Relaxed point defects in HgCuBeAlTe4 (I-4)

Each is one defect in a periodic cell, named by the atoms that it adds and removes. Nearby atoms may have rearranged, and its site needn't be the most stable one. Unless it was free, the lattice is the bulk crystal's, which may come from another functional.

One interstitial H atom (Al6Be6Cu6HHg6Te24, charge +1), relaxed in r2SCAN+rVV10:
49
Lattice="3.0009 -9.0028 -6.0992 3.0009 9.0028 -6.0992 9.0028 -3.0009 6.0992" pbc="T T T"
Be 5.964 -3.079 -9.203
Te 4.651 -4.547 -7.724
Te 7.445 -1.624 -7.748
Te 4.621 1.532 -7.697
H 5.953 -0.559 -7.527
Cu 5.95 -6.034 -6.119
Cu 5.992 0.072 -6.075
Hg 9.152 -3.199 -5.807
Te 4.48 -7.335 -4.48
Te 13.446 -4.698 -4.468
Te 4.518 -1.327 -4.485
Te 7.481 1.339 -4.466
Te 4.529 4.663 -4.509
Te 7.377 -4.751 -4.437
Te 10.561 -1.287 -4.44
Al 6.018 -8.95 -3.087
Be 2.991 -5.981 -3.055
Be 2.982 -0.004 -3.055
Be 8.979 -6.029 -3.034
Al 5.982 -2.986 -3.025
Al 11.992 -3.02 -3.019
Be 8.98 -0.009 -3.025
Al 5.954 2.984 -3.04
Al 11.988 3.006 -3.039
Be 8.98 6.022 -3.048
Te 10.298 -10.474 -1.609
Te 7.663 -7.54 -1.591
Te 4.299 -4.456 -1.617
Te 10.292 -4.479 -1.614
Te 1.665 -1.53 -1.619
Te 7.666 -1.536 -1.603
Te 4.292 1.515 -1.616
Te 10.295 1.544 -1.616
Te 7.64 4.477 -1.633
Cu 9.004 -9.002 0.004
Hg 5.993 -5.962 -0.013
Hg 11.98 -6.007 -0.006
Cu 2.983 -2.992 -0.009
Cu 8.97 -3.025 0.001
Hg 5.981 0 0.007
Cu 8.956 3.002 -0.003
Hg 11.962 5.973 -0.012
Hg 11.877 0.022 0.08
Te 10.453 -7.675 1.626
Te 7.507 -4.319 1.641
Te 4.436 -1.681 1.622
Te 10.418 -1.714 1.638
Te 7.504 1.677 1.625
Al 8.965 -0.008 3.054

One interstitial H atom (Al6Be6Cu6HHg6Te24, charge -1), loosely relaxed in r2SCAN+rVV10:
49
Lattice="3.0009 -9.0028 -6.0992 3.0009 9.0028 -6.0992 9.0028 -3.0009 6.0992" pbc="T T T"
Be 5.271 2.222 -9.676
Be 6.052 -2.995 -9.105
Te 4.696 -4.506 -7.675
Te 7.353 -1.433 -7.682
Te 4.697 1.503 -7.451
Cu 5.988 -5.98 -6.045
Hg 8.986 -3.01 -6.043
Cu 6.106 -0.019 -5.977
Hg 2.961 3.112 -5.957
Te 4.49 -7.377 -4.507
Te 13.555 -4.728 -4.47
Te 10.468 -1.239 -4.489
Te 7.465 -4.656 -4.432
Te 4.581 -1.318 -4.426
Te 7.545 1.39 -4.427
Te 4.61 4.733 -4.43
H 13.403 -1.694 -4.248
Al 12.331 -2.693 -3.24
Al 6.005 -8.965 -3.045
Be 9.065 -5.915 -3.021
Be 3.062 0.031 -3.038
Be 9.03 0.058 -3.003
Al 6.043 3.025 -2.997
Al 6.037 -2.968 -2.925
Te 7.667 -7.455 -1.658
Te 4.344 -4.453 -1.675
Te 10.461 -4.328 -1.738
Te 1.777 -1.585 -1.671
Te 10.335 -10.459 -1.56
Te 7.743 -1.47 -1.564
Te 4.347 1.57 -1.569
Te 10.375 1.581 -1.594
Te 7.719 4.508 -1.581
Cu 8.902 -8.943 -0.059
Hg 0.074 -0.132 -0.089
Hg 5.989 -5.869 -0.023
Hg 11.978 -5.879 -0.027
Cu 3.115 -3.013 -0.006
Cu 9.098 -3.011 -0.031
Hg 6.029 0.02 0.047
Cu 9.025 3.012 0.027
Te 10.432 -7.657 1.533
Te 7.593 -4.289 1.631
Te 4.5 -1.653 1.652
Te 10.482 -1.664 1.673
Te 7.562 1.701 1.658
Al 9.046 -6.004 3.024
Be 6.054 -2.967 3.067
Al 9.012 0.017 3.11

One interstitial H atom (Al6Be6Cu6HHg6Te24, atomic moments summing to 0.7 μB), loosely relaxed in r2SCAN+rVV10:
49
Lattice="3.0009 -9.0028 -6.0992 3.0009 9.0028 -6.0992 9.0028 -3.0009 6.0992" pbc="T T T"
Hg 5.983 0.047 -12.157
Be 6.075 -3.027 -9.187
Te 7.341 -1.457 -7.763
Te 4.751 1.828 -7.755
Te 4.72 -4.517 -7.73
H 4.287 -0.817 -7.383
Cu 5.515 -0.23 -6.424
Cu 6.041 -5.974 -6.122
Hg 8.928 2.906 -6.053
Hg 9.041 -2.905 -6.038
Cu 11.972 -0.071 -6.044
Te 7.352 1.126 -4.581
Te 4.588 -7.282 -4.497
Te 7.511 -4.677 -4.481
Te 13.529 -4.729 -4.474
Te 4.594 4.652 -4.486
Te 4.495 -1.41 -4.403
Te 10.677 -1.463 -4.34
Be 3.153 -5.833 -3.113
Be 9.051 -0.056 -3.118
Al 6.066 2.941 -3.087
Al 6.042 -8.958 -3.043
Be 9.025 -6.004 -3.041
Al 6.117 -2.983 -3.017
Be 3.018 0.01 -3.014
Be 9.007 5.988 -3.049
Al 12.313 -3.137 -2.724
Te 10.29 1.562 -1.659
Te 10.317 -10.464 -1.623
Te 7.716 -7.537 -1.574
Te 10.315 -4.479 -1.58
Te 4.412 -4.382 -1.602
Te 1.68 -1.51 -1.595
Te 7.747 -1.503 -1.589
Te 4.358 1.549 -1.622
Te 7.657 4.488 -1.613
Hg 11.957 -6.072 -0.019
Cu 3.009 -2.981 0.001
Cu 8.984 -3.031 0.037
Hg 6.018 0.011 0.02
Cu 9.001 3.034 -0.007
Hg 11.887 0.082 0.075
Te 10.458 -7.694 1.631
Te 7.507 -4.363 1.62
Te 4.477 -1.669 1.634
Te 10.462 -1.71 1.645
Te 7.573 1.694 1.634
Al 9.022 -5.987 3.064
Al 9.023 0.006 3.07
